Relaxed structures from a DFT study of the Σ65 (970)[001] symmetric tilt grain boundary in bcc Mo

They can include metastable forms and reference structures, such as a clean host or a free molecule. Learned potentials proposed many of the starting structures, and made any amorphous part.

One form of the boundary (Mo106), relaxed in r2SCAN:
106
Lattice="3.1508 0 0 1.5754 17.9622 0 0 0 29.5864" pbc="T T T"
Mo 1.956 13.545 0.009
Mo 3.564 15.738 0.273
Mo 2.003 17.959 0.564
Mo 1.988 2.217 0.856
Mo 3.531 4.41 1.12
Mo 1.927 6.617 1.381
Mo 3.507 8.849 1.659
Mo 1.968 11.063 1.97
Mo 3.584 13.242 2.235
Mo 2.036 15.452 2.479
Mo 3.587 17.698 2.75
Mo 0.372 1.951 3.092
Mo 1.893 4.119 3.358
Mo 3.435 6.318 3.571
Mo 1.896 8.587 3.824
Mo 3.594 10.805 4.227
Mo 2.091 12.963 4.492
Mo 3.703 15.153 4.663
Mo 2.082 17.429 4.87
Mo 1.873 1.712 5.391
Mo 3.352 3.848 5.646
Mo 1.743 6.052 5.76
Mo 3.368 8.304 5.897
Mo 2.163 10.604 6.608
Mo 3.83 12.743 6.8
Mo 2.273 14.955 6.861
Mo 3.797 17.198 6.921
Mo 3.146 1.582 7.968
Mo 1.573 3.739 7.962
Mo 3.149 5.947 7.961
Mo 1.571 8.198 7.96
Mo 2.509 17.2 8.997
Mo 2.477 12.746 9.124
Mo 4.033 14.957 9.061
Mo 0.995 10.608 9.322
Mo 2.93 8.31 10.021
Mo 1.404 6.057 10.161
Mo 2.946 3.854 10.279
Mo 1.275 1.717 10.534
Mo 4.222 17.436 11.048
Mo 2.601 15.159 11.258
Mo 4.213 12.969 11.432
Mo 2.709 10.811 11.697
Mo 1.253 8.593 12.096
Mo 2.864 6.325 12.35
Mo 1.255 4.126 12.565
Mo 2.777 1.957 12.831
Mo 2.715 17.704 13.171
Mo 4.267 15.46 13.443
Mo 2.719 13.249 13.688
Mo 1.184 11.069 13.952
Mo 2.794 8.855 14.263
Mo 1.223 6.624 14.541
Mo 2.77 4.418 14.802
Mo 1.162 2.224 15.066
Mo 2.723 0.003 15.357
Mo 2.738 15.745 15.649
Mo 1.196 13.552 15.913
Mo 2.799 11.345 16.174
Mo 1.219 9.114 16.452
Mo 2.758 6.899 16.763
Mo 1.142 4.72 17.028
Mo 2.69 2.51 17.272
Mo 1.139 0.265 17.543
Mo 4.354 16.011 17.885
Mo 2.833 13.843 18.151
Mo 1.291 11.644 18.365
Mo 2.83 9.375 18.617
Mo 1.132 7.157 19.02
Mo 2.635 5 19.285
Mo 1.023 2.809 19.456
Mo 2.644 0.534 19.663
Mo 2.854 16.25 20.184
Mo 1.374 14.114 20.439
Mo 2.983 11.91 20.554
Mo 1.358 9.658 20.69
Mo 2.563 7.358 21.401
Mo 0.896 5.219 21.593
Mo 0.929 0.764 21.714
Mo 2.453 3.008 21.654
Mo 3.155 9.765 22.753
Mo 1.578 12.015 22.754
Mo 3.153 14.223 22.756
Mo 1.581 16.38 22.761
Mo 2.217 0.762 23.79
Mo 0.693 3.005 23.854
Mo 2.249 5.216 23.918
Mo 3.731 7.354 24.115
Mo 1.796 9.652 24.815
Mo 3.322 11.905 24.955
Mo 1.781 14.108 25.072
Mo 3.451 16.245 25.328
Mo 0.504 0.526 25.842
Mo 2.125 2.803 26.051
Mo 0.513 4.993 26.225
Mo 2.017 7.152 26.49
Mo 3.473 9.369 26.889
Mo 1.862 11.637 27.143
Mo 3.471 13.836 27.358
Mo 1.949 16.005 27.625
Mo 2.011 0.258 27.965
Mo 0.459 2.502 28.236
Mo 2.008 4.713 28.481
Mo 3.542 6.893 28.746
Mo 1.932 9.107 29.056
Mo 3.504 11.338 29.334

One form of the boundary (Mo108), relaxed in r2SCAN:
108
Lattice="3.1508 0 0 1.5754 17.9622 0 0 0 30.1478" pbc="T T T"
Mo 2.088 13.35 -0.001
Mo 3.701 15.557 0.245
Mo 2.138 17.813 0.477
Mo 2.107 2.118 0.722
Mo 0.478 4.33 1.023
Mo 2.016 6.514 1.308
Mo 3.594 8.723 1.62
Mo 2.071 10.918 1.981
Mo 3.699 13.072 2.257
Mo 2.17 15.26 2.455
Mo 3.753 17.51 2.623
Mo 0.54 1.842 2.857
Mo 1.988 4.066 3.262
Mo 3.498 6.22 3.528
Mo 1.931 8.446 3.775
Mo 3.689 10.68 4.314
Mo 2.206 12.808 4.579
Mo 3.82 15.023 4.69
Mo 2.257 17.247 4.771
Mo 2.188 1.553 4.902
Mo 3.398 3.856 5.611
Mo 1.717 5.988 5.79
Mo 3.323 8.212 5.871
Mo 0.788 1.439 6.932
Mo 2.363 10.531 6.932
Mo 3.938 12.713 6.933
Mo 2.363 14.922 6.932
Mo 3.938 17.149 6.933
Mo 1.402 8.213 7.994
Mo 3.008 5.988 8.075
Mo 1.326 3.856 8.256
Mo 2.538 1.553 8.962
Mo 2.469 17.247 9.094
Mo 4.057 15.024 9.175
Mo 2.52 12.808 9.286
Mo 1.036 10.68 9.552
Mo 2.795 8.446 10.091
Mo 1.228 6.221 10.338
Mo 2.738 4.067 10.604
Mo 1.036 1.843 11.008
Mo 4.125 17.511 11.241
Mo 2.557 15.261 11.41
Mo 4.178 13.073 11.608
Mo 2.655 10.919 11.884
Mo 1.131 8.723 12.246
Mo 2.71 6.514 12.558
Mo 1.097 4.331 12.842
Mo 2.619 2.118 13.143
Mo 2.588 17.813 13.388
Mo 4.176 15.557 13.62
Mo 2.639 13.351 13.867
Mo 1.101 11.172 14.151
Mo 2.694 8.981 14.47
Mo 1.102 6.791 14.788
Mo 2.639 4.612 15.072
Mo 1.026 2.406 15.319
Mo 2.588 0.149 15.551
Mo 2.619 15.845 15.796
Mo 4.248 13.632 16.097
Mo 2.71 11.449 16.382
Mo 1.132 9.24 16.693
Mo 2.655 7.044 17.055
Mo 1.027 4.89 17.331
Mo 2.557 2.702 17.529
Mo 0.974 0.452 17.697
Mo 4.186 16.12 17.931
Mo 2.738 13.896 18.336
Mo 1.228 11.742 18.602
Mo 2.795 9.516 18.849
Mo 1.037 7.283 19.387
Mo 2.52 5.154 19.653
Mo 2.469 0.715 19.845
Mo 0.906 2.939 19.764
Mo 2.538 16.409 19.976
Mo 1.328 14.106 20.685
Mo 1.403 9.75 20.945
Mo 3.009 11.974 20.864
Mo 0.788 0.813 22.006
Mo 2.363 3.04 22.006
Mo 0.788 5.249 22.006
Mo 2.363 7.431 22.006
Mo 3.938 16.523 22.006
Mo 3.324 9.749 23.068
Mo 1.718 11.974 23.149
Mo 3.4 14.106 23.33
Mo 2.188 16.409 24.036
Mo 2.258 0.715 24.168
Mo 0.669 2.938 24.249
Mo 2.206 5.154 24.36
Mo 3.69 7.282 24.625
Mo 1.931 9.516 25.164
Mo 3.498 11.741 25.412
Mo 1.989 13.895 25.678
Mo 3.69 16.119 26.082
Mo 0.602 0.451 26.315
Mo 2.17 2.701 26.484
Mo 0.548 4.889 26.682
Mo 2.071 7.044 26.958
Mo 3.595 9.239 27.32
Mo 2.016 11.448 27.632
Mo 3.629 13.631 27.916
Mo 2.107 15.844 28.216
Mo 2.138 0.149 28.462
Mo 0.55 2.405 28.694
Mo 2.088 4.611 28.941
Mo 3.625 6.79 29.225
Mo 2.032 8.981 29.544
Mo 3.625 11.171 29.862

One form of the boundary (Mo112), relaxed in r2SCAN:
112
Lattice="3.1508 0 0 1.5754 17.9622 0 0 0 31.284" pbc="T T T"
Mo 1.702 16.852 0.019
Mo 1.702 1.1 0.196
Mo 3.292 3.312 0.403
Mo 1.75 5.524 0.672
Mo 3.349 7.748 1.023
Mo 1.779 9.974 1.396
Mo 3.323 12.177 1.774
Mo 1.715 14.348 2.052
Mo 3.267 16.531 2.253
Mo 0.112 0.779 2.406
Mo 1.704 3.013 2.585
Mo 3.331 5.275 2.837
Mo 1.818 7.5 3.211
Mo 3.392 9.719 3.585
Mo 1.739 11.92 4.063
Mo 3.269 14.059 4.364
Mo 1.663 16.241 4.52
Mo 1.652 0.5 4.619
Mo 3.24 2.733 4.723
Mo 1.739 5.017 4.915
Mo 3.5 7.263 5.457
Mo 1.977 9.409 5.721
Mo 3.231 11.665 6.487
Mo 1.615 13.835 6.738
Mo 0.03 0.334 6.826
Mo 3.181 16.066 6.795
Mo 1.609 2.554 6.859
Mo 3.238 4.802 6.922
Mo 2.374 7.206 7.938
Mo 3.945 9.37 7.932
Mo 1.481 4.807 8.928
Mo 1.544 0.337 9.031
Mo 3.114 2.557 8.996
Mo 3.11 13.837 9.123
Mo 1.544 16.068 9.064
Mo 1.494 11.669 9.379
Mo 2.758 9.417 10.141
Mo 1.232 7.27 10.406
Mo 2.985 5.027 10.937
Mo 1.484 2.742 11.132
Mo 3.073 0.507 11.238
Mo 3.063 16.248 11.339
Mo 1.457 14.066 11.497
Mo 2.988 11.928 11.799
Mo 1.338 9.726 12.276
Mo 2.911 7.507 12.649
Mo 1.395 5.283 13.019
Mo 3.021 3.023 13.27
Mo 1.463 0.789 13.45
Mo 1.459 16.54 13.605
Mo 3.011 14.357 13.808
Mo 1.403 12.185 14.087
Mo 2.948 9.981 14.464
Mo 1.378 7.755 14.837
Mo 2.976 5.531 15.186
Mo 1.434 3.321 15.455
Mo 3.024 1.111 15.661
Mo 3.024 16.862 15.838
Mo 1.434 14.651 16.045
Mo 2.976 12.438 16.314
Mo 1.377 10.214 16.665
Mo 2.948 7.988 17.038
Mo 1.403 5.785 17.416
Mo 3.011 3.614 17.694
Mo 1.459 1.431 17.895
Mo 4.614 17.183 18.048
Mo 3.022 14.949 18.227
Mo 1.395 12.687 18.479
Mo 2.908 10.462 18.853
Mo 1.334 8.244 19.227
Mo 2.987 6.042 19.705
Mo 1.457 3.903 20.006
Mo 3.064 1.721 20.162
Mo 3.074 17.462 20.261
Mo 1.486 15.229 20.365
Mo 2.987 12.945 20.557
Mo 1.226 10.699 21.099
Mo 2.75 8.553 21.363
Mo 1.495 6.297 22.129
Mo 1.545 1.897 22.437
Mo 3.111 4.127 22.38
Mo 3.117 15.409 22.501
Mo 1.546 17.628 22.468
Mo 1.489 13.16 22.564
Mo 0.781 8.592 23.574
Mo 2.352 10.756 23.58
Mo 3.245 13.155 24.57
Mo 1.612 15.405 24.638
Mo 3.182 1.894 24.706
Mo 3.182 17.625 24.673
Mo 1.616 4.125 24.765
Mo 3.232 6.293 25.021
Mo 1.968 8.545 25.783
Mo 3.494 10.692 26.048
Mo 1.741 12.935 26.579
Mo 3.242 15.22 26.774
Mo 1.653 17.455 26.88
Mo 1.663 1.714 26.981
Mo 3.269 3.896 27.139
Mo 1.738 6.034 27.441
Mo 3.389 8.236 27.918
Mo 1.815 10.455 28.291
Mo 3.331 12.679 28.661
Mo 1.705 14.939 28.912
Mo 3.263 17.173 29.092
Mo 3.267 1.422 29.247
Mo 1.715 3.606 29.45
Mo 3.323 5.777 29.729
Mo 1.778 7.981 30.106
Mo 3.348 10.208 30.479
Mo 1.75 12.431 30.828
Mo 3.292 14.642 31.097

One form of the boundary (Mo210), relaxed in r2SCAN:
210
Lattice="6.3016 0 0 -1.5754 17.9622 0 0 0 29.3895" pbc="T T T"
Mo -0.314 13.718 0.073
Mo 2.838 13.719 0.082
Mo 1.231 15.903 0.33
Mo 4.381 15.895 0.332
Mo 1.205 0.127 0.624
Mo 4.355 0.128 0.625
Mo 2.766 2.328 0.901
Mo 5.916 2.338 0.914
Mo 1.208 4.545 1.176
Mo 4.358 4.537 1.172
Mo -0.341 6.748 1.442
Mo 2.811 6.748 1.443
Mo 1.25 8.98 1.736
Mo 4.4 8.981 1.735
Mo -0.341 11.214 2.029
Mo 2.811 11.212 2.03
Mo 1.208 13.419 2.292
Mo 4.358 13.42 2.305
Mo -0.385 15.624 2.557
Mo 2.766 15.631 2.573
Mo 1.204 17.833 2.849
Mo 4.355 17.833 2.848
Mo 1.231 2.065 3.136
Mo 4.381 2.058 3.148
Mo -0.313 4.246 3.396
Mo 2.837 4.239 3.392
Mo 1.282 6.458 3.637
Mo 4.431 6.461 3.634
Mo -0.321 8.718 3.905
Mo 2.83 8.719 3.907
Mo 1.192 10.944 4.247
Mo 4.343 10.941 4.249
Mo -0.434 13.124 4.523
Mo 2.719 13.12 4.519
Mo 1.129 15.324 4.747
Mo 4.273 15.338 4.775
Mo -0.412 17.571 5.042
Mo 2.782 17.581 5.092
Mo 2.855 1.804 5.415
Mo 6.008 1.812 5.405
Mo 4.49 3.966 5.644
Mo 1.341 3.952 5.656
Mo -0.207 6.166 5.807
Mo 2.941 6.163 5.803
Mo 1.314 8.449 6.012
Mo 4.464 8.448 6.012
Mo -0.468 10.697 6.53
Mo 2.684 10.701 6.546
Mo 1.015 12.839 6.777
Mo 4.16 12.823 6.786
Mo -0.592 15.049 6.941
Mo 2.579 15.051 6.919
Mo 1.039 17.268 7.091
Mo 4.358 17.341 7.298
Mo 1.412 1.535 7.82
Mo 4.577 1.602 7.76
Mo -0.09 3.742 7.934
Mo 3.054 3.749 7.94
Mo 1.496 5.962 7.99
Mo 4.646 5.959 7.988
Mo -0.133 8.212 8.053
Mo 3.016 8.203 8.052
Mo 0.794 10.553 9.059
Mo 3.932 10.555 9.112
Mo -0.788 12.708 9.083
Mo 2.363 12.742 9.084
Mo 0.769 14.932 9.085
Mo 3.958 14.932 9.082
Mo 2.366 17.148 9.083
Mo 1.713 8.207 10.116
Mo 4.861 8.209 10.111
Mo 1.666 3.743 10.232
Mo 4.825 3.749 10.227
Mo 0.081 5.964 10.175
Mo 3.233 5.958 10.179
Mo 0.166 1.534 10.349
Mo 3.301 1.603 10.405
Mo 0.368 17.341 10.867
Mo 3.687 17.27 11.078
Mo -0.982 15.051 11.226
Mo 2.147 15.053 11.249
Mo 0.567 12.824 11.379
Mo 3.712 12.841 11.393
Mo 2.042 10.704 11.621
Mo 5.195 10.696 11.638
Mo 3.414 8.45 12.152
Mo 0.263 8.45 12.155
Mo 1.785 6.163 12.36
Mo 4.935 6.169 12.361
Mo 0.235 3.954 12.509
Mo 3.388 3.967 12.524
Mo 1.869 1.814 12.76
Mo 5.023 1.804 12.754
Mo -1.161 17.572 13.125
Mo 1.944 17.584 13.075
Mo 0.454 15.338 13.391
Mo 3.597 15.328 13.423
Mo -1.142 13.127 13.645
Mo 2.008 13.121 13.648
Mo 0.383 10.944 13.919
Mo 3.535 10.943 13.919
Mo 1.897 8.721 14.26
Mo 5.047 8.719 14.261
Mo 0.294 6.459 14.531
Mo 3.446 6.463 14.531
Mo 1.888 4.244 14.777
Mo 5.04 4.244 14.768
Mo 0.345 2.067 15.026
Mo 3.495 2.059 15.024
Mo 0.372 17.834 15.319
Mo 3.522 17.835 15.319
Mo -1.19 15.625 15.609
Mo 1.96 15.634 15.595
Mo 0.368 13.425 15.866
Mo 3.518 13.417 15.871
Mo 1.915 11.214 16.138
Mo 5.067 11.214 16.136
Mo 0.326 8.981 16.43
Mo 3.476 8.982 16.431
Mo 5.067 6.748 16.724
Mo 1.915 6.75 16.724
Mo 0.368 4.542 16.999
Mo 3.518 4.543 16.987
Mo 1.96 2.332 17.268
Mo 5.111 2.338 17.252
Mo 0.372 0.129 17.542
Mo 3.522 0.129 17.544
Mo 0.345 15.904 17.842
Mo 3.495 15.897 17.831
Mo 1.889 13.723 18.087
Mo 5.039 13.716 18.091
Mo 0.295 11.501 18.328
Mo 3.444 11.504 18.332
Mo 1.896 9.243 18.601
Mo 5.047 9.245 18.599
Mo 0.383 7.021 18.944
Mo 3.534 7.019 18.941
Mo 2.007 4.842 19.213
Mo 5.16 4.838 19.217
Mo 3.597 2.638 19.441
Mo 0.453 2.624 19.469
Mo 5.139 0.391 19.736
Mo 1.945 0.381 19.787
Mo -1.282 16.15 20.1
Mo 1.872 16.159 20.11
Mo 0.236 13.996 20.338
Mo 3.385 14.01 20.351
Mo 1.785 11.799 20.498
Mo 4.933 11.796 20.502
Mo 0.262 9.514 20.707
Mo 3.413 9.513 20.707
Mo 2.042 7.261 21.241
Mo 5.195 7.266 21.225
Mo 0.567 5.139 21.48
Mo 3.711 5.123 21.472
Mo 2.147 2.911 21.614
Mo 5.319 2.913 21.636
Mo 3.687 0.694 21.786
Mo 0.368 0.621 21.992
Mo 0.149 16.36 22.455
Mo 3.315 16.427 22.515
Mo 1.672 14.213 22.634
Mo 4.816 14.22 22.629
Mo 1.71 9.759 22.746
Mo 4.859 9.75 22.748
Mo 0.081 12.003 22.683
Mo 3.23 12 22.685
Mo 2.36 0.814 23.778
Mo 0.768 3.031 23.777
Mo 3.957 3.03 23.78
Mo 2.363 5.221 23.779
Mo 5.514 5.254 23.778
Mo 0.794 7.407 23.807
Mo 3.932 7.409 23.753
Mo -0.135 9.753 24.806
Mo 3.014 9.755 24.811
Mo 1.493 12.004 24.873
Mo 4.645 11.999 24.87
Mo -0.099 14.214 24.922
Mo 3.06 14.219 24.927
Mo 4.56 16.428 25.044
Mo 1.425 16.359 25.1
Mo 4.358 0.621 25.562
Mo 1.039 0.692 25.772
Mo 2.579 2.91 25.943
Mo 5.708 2.912 25.921
Mo 1.014 5.121 26.088
Mo 4.16 5.139 26.074
Mo -0.469 7.266 26.333
Mo 2.684 7.258 26.315
Mo 1.313 9.512 26.847
Mo 4.463 9.512 26.85
Mo -0.209 11.794 27.056
Mo 2.942 11.799 27.055
Mo 1.338 13.995 27.219
Mo 4.491 14.008 27.204
Mo -0.297 16.158 27.449
Mo 2.857 16.149 27.454
Mo 2.782 0.379 27.77
Mo 5.888 0.39 27.82
Mo 1.129 2.634 28.118
Mo 4.272 2.624 28.086
Mo 2.718 4.841 28.343
Mo 5.868 4.835 28.34
Mo 1.191 7.019 28.614
Mo 4.343 7.018 28.614
Mo -0.321 9.244 28.956
Mo 2.829 9.242 28.955
Mo 1.28 11.499 29.226
Mo 4.432 11.503 29.225

The cleaved cell (Mo106), relaxed in r2SCAN:
106
Lattice="3.1508 0 0 1.5754 17.9622 0 0 0 42.5864" pbc="T T F"
Mo 1.194 7.826 6.885
Mo 2.767 5.814 7.081
Mo 1.189 3.598 7.381
Mo 2.766 1.384 7.647
Mo 2.773 17.132 7.907
Mo 4.353 14.928 8.177
Mo 2.782 12.713 8.445
Mo 1.209 10.532 8.66
Mo 2.773 8.29 8.879
Mo 1.191 6.048 9.24
Mo 2.763 3.849 9.484
Mo 1.189 1.632 9.757
Mo 4.345 17.391 10.02
Mo 2.78 15.174 10.289
Mo 1.209 12.966 10.567
Mo 2.782 10.749 10.814
Mo 1.2 8.545 11.122
Mo 2.766 6.341 11.427
Mo 1.181 4.123 11.707
Mo 2.756 1.915 11.972
Mo 2.766 17.662 12.247
Mo 4.357 15.458 12.52
Mo 2.795 13.246 12.782
Mo 1.221 11.042 13.053
Mo 2.783 8.837 13.335
Mo 1.184 6.619 13.632
Mo 2.739 4.41 13.912
Mo 1.162 2.196 14.183
Mo 4.331 17.935 14.459
Mo 2.786 15.728 14.738
Mo 1.241 13.536 15.002
Mo 2.82 11.323 15.264
Mo 1.22 9.095 15.542
Mo 2.753 6.891 15.846
Mo 1.138 4.702 16.124
Mo 2.704 2.487 16.38
Mo 1.162 0.244 16.645
Mo 4.381 15.993 16.973
Mo 2.854 13.824 17.232
Mo 1.302 11.627 17.457
Mo 2.832 9.363 17.709
Mo 1.14 7.146 18.105
Mo 2.653 4.989 18.37
Mo 1.044 2.794 18.559
Mo 2.673 0.513 18.779
Mo 2.859 16.241 19.254
Mo 1.374 14.101 19.516
Mo 2.986 11.903 19.642
Mo 1.355 9.646 19.793
Mo 2.602 7.361 20.457
Mo 0.929 5.227 20.68
Mo 0.966 0.772 20.83
Mo 2.486 3.015 20.752
Mo 1.573 12.029 21.845
Mo 3.145 14.245 21.83
Mo 1.547 16.391 21.784
Mo 3.137 9.782 21.853
Mo 2.263 0.789 22.904
Mo 0.731 3.034 22.954
Mo 2.289 5.249 23.004
Mo 3.779 7.39 23.184
Mo 1.801 9.695 23.921
Mo 3.319 11.945 24.041
Mo 1.776 14.156 24.154
Mo 3.449 16.289 24.4
Mo 0.533 0.583 24.961
Mo 2.162 2.851 25.151
Mo 0.55 5.037 25.316
Mo 2.056 7.191 25.578
Mo 3.49 9.41 25.987
Mo 1.865 11.686 26.229
Mo 3.467 13.886 26.439
Mo 1.946 16.057 26.72
Mo 2.029 0.306 27.07
Mo 0.495 2.553 27.339
Mo 2.055 4.76 27.576
Mo 3.587 6.937 27.836
Mo 1.957 9.145 28.144
Mo 3.506 11.38 28.409
Mo 1.936 13.598 28.672
Mo 3.546 15.794 28.948
Mo 0.432 0.048 29.258
Mo 2.027 2.262 29.539
Mo 0.449 4.468 29.804
Mo 2.001 6.672 30.066
Mo 3.554 8.877 30.341
Mo 1.96 11.097 30.618
Mo 3.537 13.304 30.88
Mo 1.978 15.52 31.157
Mo 3.569 17.723 31.467
Mo 0.429 1.965 31.774
Mo 2.005 4.184 32.024
Mo 3.573 6.392 32.298
Mo 1.983 8.607 32.57
Mo 3.552 10.812 32.831
Mo 1.974 13.028 33.104
Mo 3.554 15.227 33.349
Mo 1.99 17.468 33.708
Mo 1.999 1.749 33.931
Mo 0.427 3.929 34.14
Mo 1.994 6.145 34.412
Mo 3.563 8.35 34.679
Mo 1.976 10.563 34.942
Mo 3.552 12.778 35.206
Mo 1.98 14.994 35.503
Mo 3.56 17.011 35.701

The cleaved cell (Mo106), relaxed in r2SCAN with forces of up to 0.10 eV/Å left:
106
Lattice="3.1508 0 0 1.5754 17.9622 0 0 0 42.5864" pbc="T T F"
Mo 2.774 12.566 6.605
Mo 1.196 10.554 6.802
Mo 2.762 8.337 7.104
Mo 1.177 6.125 7.37
Mo 2.742 3.908 7.634
Mo 1.168 1.704 7.897
Mo 4.329 17.449 8.171
Mo 2.764 15.269 8.378
Mo 1.198 13.033 8.599
Mo 2.772 10.788 8.958
Mo 1.189 8.587 9.204
Mo 2.75 6.372 9.481
Mo 1.166 4.168 9.74
Mo 2.741 1.95 10.011
Mo 2.75 17.701 10.287
Mo 4.344 15.488 10.541
Mo 2.783 13.288 10.84
Mo 1.208 11.084 11.143
Mo 2.768 8.859 11.427
Mo 1.171 6.652 11.7
Mo 2.723 4.445 11.971
Mo 1.146 2.238 12.233
Mo 2.742 0.011 12.503
Mo 2.773 15.774 12.787
Mo 1.229 13.593 13.056
Mo 2.813 11.369 13.341
Mo 1.212 9.132 13.618
Mo 2.737 6.921 13.927
Mo 1.118 4.736 14.191
Mo 2.682 2.525 14.434
Mo 1.144 0.283 14.694
Mo 4.373 16.033 15.031
Mo 2.846 13.87 15.302
Mo 1.296 11.676 15.513
Mo 2.826 9.398 15.775
Mo 1.12 7.178 16.178
Mo 2.629 5.021 16.443
Mo 1.02 2.829 16.614
Mo 2.647 0.553 16.815
Mo 2.858 16.274 17.334
Mo 1.379 14.138 17.586
Mo 2.989 11.937 17.711
Mo 1.357 9.689 17.842
Mo 2.563 7.386 18.558
Mo 0.897 5.245 18.747
Mo 2.454 3.03 18.809
Mo 0.926 0.787 18.868
Mo 3.159 9.787 19.909
Mo 1.579 12.038 19.908
Mo 3.154 14.252 19.909
Mo 1.577 16.399 19.907
Mo 2.221 0.785 20.944
Mo 0.698 3.027 21.008
Mo 2.256 5.242 21.072
Mo 3.74 7.375 21.273
Mo 1.802 9.674 21.969
Mo 3.32 11.928 22.111
Mo 1.778 14.128 22.226
Mo 3.447 16.266 22.488
Mo 0.503 0.544 22.994
Mo 2.132 2.822 23.202
Mo 0.523 5.016 23.383
Mo 2.031 7.174 23.646
Mo 3.48 9.389 24.049
Mo 1.857 11.657 24.298
Mo 3.458 13.853 24.52
Mo 1.933 16.018 24.779
Mo 2.008 0.271 25.118
Mo 0.47 2.518 25.381
Mo 2.033 4.733 25.631
Mo 3.567 6.92 25.906
Mo 1.945 9.123 26.212
Mo 3.495 11.35 26.489
Mo 1.924 13.563 26.753
Mo 3.532 15.754 27.021
Mo 1.987 17.957 27.305
Mo 2.007 2.225 27.575
Mo 0.429 4.444 27.841
Mo 1.983 6.649 28.122
Mo 3.534 8.864 28.418
Mo 1.945 11.067 28.701
Mo 3.521 13.263 28.974
Mo 1.959 15.473 29.235
Mo 3.553 17.698 29.509
Mo 0.412 1.952 29.78
Mo 1.986 4.154 30.046
Mo 3.552 6.37 30.326
Mo 1.966 8.572 30.632
Mo 3.535 10.776 30.944
Mo 1.959 12.988 31.189
Mo 3.539 15.207 31.441
Mo 1.972 17.425 31.709
Mo 1.978 1.667 31.991
Mo 0.404 3.873 32.267
Mo 1.976 6.067 32.511
Mo 3.544 8.306 32.873
Mo 1.959 10.552 33.096
Mo 3.534 12.707 33.362
Mo 1.965 14.91 33.621
Mo 3.545 17.198 33.906
Mo 0.401 1.439 34.166
Mo 1.976 3.615 34.382
Mo 3.55 5.833 34.686
Mo 1.972 7.825 34.866
Mo 3.542 14.876 35.76
Mo 1.965 16.706 35.982
